Relaxed structures: Imma NiFe2O4(100) [spinel (110)] on F-43m InP(110)

1 cell of NiFe2O4(100) on 2 of InP(110), with [010] along [001]; the film is strained by +1.0% and +0.4% in the plane and +0.0% along its normal. The learned potential PET-MAD placed the film on the substrate, for up to three pairs of terminations. DFT then relaxed up to 6 Å on each side of the interface, with the rest of the substrate held and the rest of the film rigid, and the same atoms of each slab alone.

The interface (32 Fe, 22 In, 16 Ni, 64 O and 22 P atoms), relaxed in r2SCAN+rVV10:
156
Lattice="0 5.886 0 -8.3241 0 0 0 0 60.48" pbc="T T F"
P -6.245 4.235 7.468
P -2.083 4.235 7.468
In -4.165 5.468 8.129
In -0.003 5.468 8.129
In -6.24 2.93 9.688
In -2.079 2.93 9.688
P -8.322 1.466 9.789
P -4.16 1.466 9.789
P -6.242 4.383 11.822
P -2.08 4.383 11.822
In -8.322 5.865 11.882
In -4.16 5.865 11.882
P -4.162 1.472 13.929
P 0 1.472 13.929
In -6.243 2.943 13.929
In -2.081 2.943 13.929
In -4.162 0 16.01
In 0 0 16.01
P -6.243 4.415 16.01
P -2.081 4.415 16.01
P -4.162 1.472 18.091
P 0 1.472 18.091
In -6.243 2.943 18.091
In -2.081 2.943 18.091
In -4.162 0 20.172
In 0 0 20.172
P -6.243 4.415 20.172
P -2.081 4.415 20.172
P -4.162 1.472 22.253
P 0 1.472 22.253
In -6.243 2.943 22.253
In -2.081 2.943 22.253
In -4.173 5.795 24.241
In -0.047 0.022 24.352
P -6.304 4.406 24.351
P -2.072 4.364 24.386
P -4.215 1.55 26.166
In -6.369 2.888 26.408
P -0.061 1.371 26.527
In -2.094 2.91 26.535
In -3.916 5.803 28.008
P -6.031 4.385 28.518
In -8.27 5.728 28.65
P -2.076 4.298 28.673
O -3.358 1.569 29.336
O -6.839 1.457 29.525
Fe -5.141 2.172 29.55
O -0.669 0.239 30.778
Ni -2.605 3.193 30.79
Ni -2.716 0.296 30.879
O -4.726 0.302 31.039
Fe -7.893 1.753 31.039
O -0.614 3.226 30.973
Fe -5.748 4.699 30.954
O -4.669 3.195 31.074
O -2.575 4.684 32.216
Fe -0.595 4.676 32.203
O -2.718 1.749 32.27
Fe -4.698 1.665 32.419
O -6.939 4.695 32.359
O -6.697 1.745 32.46
O -0.555 0.188 33.764
Ni -6.827 0.256 33.815
O -4.742 0.292 33.849
Fe -1.624 1.736 33.815
O -4.734 3.134 33.829
Ni -6.823 3.219 33.799
O -0.566 3.288 33.812
Fe -3.63 4.654 33.793
O -6.708 1.755 35.195
O -6.923 4.654 35.196
Fe -4.734 1.732 35.26
O -2.76 1.71 35.323
O -2.546 4.698 35.323
Fe -0.571 4.675 35.26
O -0.589 0.209 36.725
O -4.718 0.311 36.725
Ni -2.654 0.26 36.725
Fe -7.775 1.786 36.725
O -4.757 3.091 36.725
Ni -2.653 3.203 36.725
O -0.549 3.317 36.725
Fe -5.856 4.622 36.726
O -2.76 1.711 38.128
O -2.546 4.698 38.127
Fe -4.734 1.732 38.192
Fe -0.572 4.675 38.192
O -6.707 1.755 38.255
O -6.922 4.653 38.255
O -0.595 0.148 39.657
Ni -6.815 0.26 39.657
O -4.711 0.374 39.657
Fe -1.694 1.679 39.658
Ni -6.816 3.203 39.657
O -4.751 3.153 39.657
O -0.556 3.254 39.657
Fe -3.613 4.729 39.657
Fe -4.734 1.732 41.124
O -6.708 1.755 41.059
O -6.923 4.654 41.06
Fe -0.571 4.675 41.124
O -2.76 1.71 41.188
O -2.546 4.698 41.187
O -0.589 0.209 42.589
O -4.718 0.311 42.589
Ni -2.654 0.26 42.59
Fe -7.775 1.786 42.589
O -4.757 3.091 42.589
Ni -2.653 3.203 42.589
O -0.549 3.317 42.589
Fe -5.856 4.622 42.59
O -2.76 1.711 43.992
O -2.546 4.698 43.991
Fe -4.734 1.732 44.056
O -6.707 1.755 44.119
O -6.922 4.653 44.12
Fe -0.572 4.675 44.057
O -0.595 0.148 45.521
Ni -6.815 0.26 45.521
O -4.711 0.374 45.521
Fe -1.694 1.679 45.522
Ni -6.816 3.203 45.522
O -4.751 3.153 45.521
O -0.556 3.254 45.521
Fe -3.613 4.729 45.521
O -6.708 1.755 46.923
O -6.923 4.654 46.924
Fe -4.734 1.732 46.989
Fe -0.571 4.675 46.988
O -2.76 1.71 47.052
O -2.546 4.698 47.051
Ni -2.705 0.243 48.445
O -0.564 0.219 48.435
O -4.758 0.356 48.438
O -4.747 3.103 48.447
Ni -2.697 3.222 48.421
O -0.573 3.252 48.441
Fe -5.809 4.671 48.432
Fe -7.706 1.739 48.472
O -2.788 1.738 49.814
Fe -0.541 4.679 49.816
O -6.947 4.677 49.915
O -2.472 4.675 49.858
O -6.742 1.74 50.095
Fe -4.731 1.744 50.105
Fe -1.442 1.738 50.952
O -0.516 0.249 51.302
O -4.75 0.267 51.314
O -4.752 3.213 51.322
O -0.517 3.224 51.313
Ni -6.715 0.136 51.389
Ni -6.717 3.34 51.396
Fe -3.62 4.682 51.419
Fe -0.749 4.683 52.647
O -7.286 4.685 52.8
O -2.493 4.692 52.89

The strained slab of Imma NiFe2O4(100) [spinel (110)] alone (32 Fe, 16 Ni and 64 O atoms), relaxed in r2SCAN+rVV10:
112
Lattice="0 5.886 0 -8.3241 0 0 0 0 38.4" pbc="T T F"
O -6.665 1.531 7.508
O -3.057 1.531 7.577
Fe -4.897 1.532 7.655
Fe -7.915 1.528 8.86
O -4.744 0.099 8.98
O -0.701 0.056 8.998
Ni -2.667 0.165 8.991
Ni -2.667 2.893 8.995
O -4.745 2.961 8.984
O -0.701 3.001 9.002
Fe -5.706 4.474 9.283
Fe -0.671 4.473 10.208
O -2.67 4.473 10.272
O -2.843 1.526 10.431
O -6.803 1.525 10.455
Fe -4.844 1.53 10.5
O -7.027 4.472 10.501
Ni -6.934 0.063 11.889
O -4.843 0.096 11.87
Fe -1.677 1.521 11.91
Ni -6.936 2.99 11.873
O -4.832 2.96 11.873
O -0.65 3.08 11.894
Fe -3.689 4.474 11.871
O -0.638 5.854 11.889
O -6.79 1.548 13.271
Fe -4.816 1.526 13.337
O -7.004 4.447 13.272
Fe -0.653 4.469 13.336
O -2.842 1.504 13.4
O -2.627 4.491 13.399
O -0.67 0.003 14.802
O -4.8 0.105 14.801
Ni -2.736 0.054 14.802
Fe -7.857 1.579 14.801
O -4.839 2.884 14.801
Ni -2.735 2.996 14.802
O -0.631 3.111 14.802
Fe -5.937 4.415 14.802
O -2.842 1.504 16.204
O -2.628 4.491 16.203
O -6.789 1.548 16.331
Fe -4.815 1.526 16.268
O -7.004 4.447 16.332
Fe -0.654 4.469 16.269
Ni -6.897 0.053 17.734
O -4.793 0.168 17.734
Fe -1.775 1.472 17.734
O -4.832 2.946 17.734
Ni -6.898 2.997 17.734
O -0.638 3.048 17.734
Fe -3.695 4.522 17.733
O -0.677 5.827 17.733
O -6.79 1.548 19.135
O -7.004 4.447 19.136
Fe -4.816 1.526 19.201
Fe -0.653 4.469 19.2
O -2.842 1.504 19.264
O -2.627 4.491 19.264
O -0.67 0.003 20.666
O -4.8 0.105 20.666
Ni -2.736 0.054 20.666
Fe -7.857 1.579 20.666
O -4.839 2.884 20.666
Ni -2.735 2.996 20.666
O -0.631 3.111 20.666
Fe -5.937 4.415 20.666
Fe -4.815 1.526 22.132
O -2.842 1.504 22.068
O -2.628 4.491 22.067
Fe -0.654 4.469 22.133
O -6.789 1.548 22.196
O -7.004 4.447 22.196
Ni -6.897 0.053 23.598
O -4.793 0.168 23.598
Fe -1.775 1.472 23.599
O -4.832 2.946 23.598
Ni -6.898 2.997 23.598
O -0.638 3.048 23.598
Fe -3.695 4.522 23.598
O -0.677 5.827 23.598
O -6.79 1.548 25
O -7.004 4.447 25
Fe -4.816 1.526 25.065
O -2.842 1.504 25.128
O -2.627 4.491 25.128
Fe -0.653 4.469 25.064
Ni -2.787 0.036 26.522
O -0.646 0.013 26.512
O -4.84 0.149 26.514
Fe -7.788 1.533 26.548
O -4.829 2.896 26.523
Ni -2.779 3.015 26.497
O -0.655 3.045 26.517
Fe -5.891 4.464 26.509
O -2.87 1.532 27.89
O -2.554 4.468 27.935
Fe -0.623 4.473 27.892
O -7.028 4.47 27.992
O -6.823 1.533 28.172
Fe -4.812 1.537 28.181
Fe -1.524 1.532 29.029
O -0.598 0.043 29.378
O -4.831 0.061 29.39
O -4.833 3.006 29.398
O -0.599 3.018 29.39
Ni -6.798 3.133 29.472
Fe -3.702 4.475 29.495
Ni -6.796 5.816 29.465
Fe -0.83 4.477 30.724
O -7.367 4.479 30.877
O -2.575 4.486 30.967
